Relaxed structures: Cr(110) on CaMoO4(001) (scheelite structure)

The metal film is strained to fit the substrate, and the learned potential PET-MAD placed it. DFT then relaxed the substrate's upper half and the film's two nearest planes, with the rest of the film rigid.

The substrate's slab alone (16 Ca, 16 Mo and 64 O atoms), relaxed in r2SCAN+rVV10:
96
Lattice="5.202 0 0 0 20.808 0 0 0 29.0619" pbc="T T F"
O 4.338 1.443 5.5
O 0.867 3.76 5.501
O 4.338 6.645 5.5
O 0.867 8.961 5.501
O 4.338 11.847 5.5
O 0.867 14.164 5.501
O 4.338 17.049 5.5
O 0.867 19.366 5.501
Ca 2.603 0 6.517
Mo 0.002 2.601 6.484
Ca 2.603 5.202 6.517
Mo 0.002 7.803 6.484
Ca 2.603 10.404 6.517
Mo 0.002 13.005 6.484
Ca 2.603 15.606 6.517
Mo 0.002 18.207 6.484
O 1.293 1.712 7.385
O 3.912 3.489 7.385
O 1.293 6.915 7.385
O 3.912 8.691 7.385
O 1.293 12.117 7.385
O 3.912 13.893 7.385
O 1.293 17.319 7.385
O 3.912 19.095 7.385
O 3.952 0.84 8.304
O 1.252 4.361 8.304
O 3.952 6.042 8.304
O 1.252 9.563 8.304
O 3.952 11.244 8.304
O 1.252 14.765 8.304
O 3.952 16.446 8.304
O 1.252 19.967 8.304
Ca 2.602 2.601 9.239
Ca 2.602 7.803 9.239
Ca 2.602 13.005 9.239
Ca 2.602 18.207 9.239
Mo 0.001 0 9.254
Mo 0.001 5.202 9.254
Mo 0.001 10.404 9.254
Mo 0.001 15.606 9.254
O 0.794 1.262 10.218
O 4.408 3.94 10.218
O 0.794 6.464 10.218
O 4.408 9.142 10.218
O 0.794 11.666 10.218
O 4.408 14.344 10.218
O 0.794 16.868 10.218
O 4.408 19.546 10.218
O 3.402 1.24 11.126
O 1.799 3.962 11.125
O 3.402 6.443 11.126
O 1.799 9.164 11.125
O 3.402 11.645 11.126
O 1.799 14.366 11.125
O 3.402 16.846 11.126
O 1.799 19.568 11.125
Mo 2.602 -0.001 12.104
Ca 0.001 2.6 12.099
Mo 2.602 5.201 12.104
Ca 0.001 7.803 12.099
Mo 2.602 10.403 12.104
Ca 0.001 13.005 12.099
Mo 2.602 15.605 12.104
Ca 0.001 18.206 12.099
O 1.349 0.854 13.045
O 3.854 4.347 13.044
O 1.349 6.056 13.045
O 3.854 9.549 13.044
O 1.349 11.258 13.045
O 3.854 14.751 13.044
O 1.349 16.46 13.045
O 3.854 19.953 13.044
O 3.889 1.703 13.953
O 1.316 3.498 13.951
O 3.889 6.905 13.953
O 1.316 8.7 13.951
O 3.889 12.107 13.953
O 1.316 13.902 13.951
O 3.889 17.309 13.953
O 1.316 19.105 13.951
Ca 0.001 0 14.826
Ca 0.001 5.202 14.826
Ca 0.001 10.404 14.826
Ca 0.001 15.606 14.826
Mo 2.602 2.601 14.852
Mo 2.602 7.803 14.852
Mo 2.602 13.005 14.852
Mo 2.602 18.207 14.852
O 1.731 1.451 15.838
O 3.472 3.753 15.838
O 1.731 6.653 15.838
O 3.472 8.955 15.838
O 1.731 11.855 15.838
O 3.472 14.157 15.838
O 1.731 17.057 15.838
O 3.472 19.359 15.838

The strained film alone (72 Cr atoms), relaxed in r2SCAN+rVV10:
72
Lattice="5.202 0 0 0 20.808 0 0 0 29.0619" pbc="T T F"
Cr 0.213 0.344 18.098
Cr 2.814 0.344 18.098
Cr 1.08 2.656 18.098
Cr 3.681 2.656 18.098
Cr 1.947 4.968 18.098
Cr 4.548 4.968 18.098
Cr 0.213 7.28 18.098
Cr 2.814 7.28 18.098
Cr 1.08 9.592 18.098
Cr 3.681 9.592 18.098
Cr 1.947 11.904 18.098
Cr 4.548 11.904 18.098
Cr 0.213 14.216 18.098
Cr 2.814 14.216 18.098
Cr 1.08 16.528 18.098
Cr 3.681 16.528 18.098
Cr 1.947 18.84 18.098
Cr 4.548 18.84 18.098
Cr 1.947 1.5 20.191
Cr 4.548 1.5 20.191
Cr 0.213 3.812 20.191
Cr 2.814 3.812 20.191
Cr 1.08 6.124 20.191
Cr 3.681 6.124 20.191
Cr 1.947 8.436 20.191
Cr 4.548 8.436 20.191
Cr 0.213 10.748 20.191
Cr 2.814 10.748 20.191
Cr 1.08 13.06 20.191
Cr 3.681 13.06 20.191
Cr 1.947 15.372 20.191
Cr 4.548 15.372 20.191
Cr 0.213 17.684 20.191
Cr 2.814 17.684 20.191
Cr 1.08 19.996 20.191
Cr 3.681 19.996 20.191
Cr 0.213 0.344 22.284
Cr 2.814 0.344 22.284
Cr 1.08 2.656 22.284
Cr 3.681 2.656 22.284
Cr 1.947 4.968 22.284
Cr 4.548 4.968 22.284
Cr 0.213 7.28 22.284
Cr 2.814 7.28 22.284
Cr 1.08 9.592 22.284
Cr 3.681 9.592 22.284
Cr 1.947 11.904 22.284
Cr 4.548 11.904 22.284
Cr 0.213 14.216 22.284
Cr 2.814 14.216 22.284
Cr 1.08 16.528 22.284
Cr 3.681 16.528 22.284
Cr 1.947 18.84 22.284
Cr 4.548 18.84 22.284
Cr 1.947 1.5 24.366
Cr 4.548 1.5 24.366
Cr 0.213 3.812 24.366
Cr 2.814 3.812 24.366
Cr 1.08 6.124 24.366
Cr 3.681 6.124 24.366
Cr 1.947 8.436 24.366
Cr 4.548 8.436 24.366
Cr 0.213 10.748 24.366
Cr 2.814 10.748 24.366
Cr 1.08 13.06 24.366
Cr 3.681 13.06 24.366
Cr 1.947 15.372 24.366
Cr 4.548 15.372 24.366
Cr 0.213 17.684 24.366
Cr 2.814 17.684 24.366
Cr 1.08 19.996 24.366
Cr 3.681 19.996 24.366
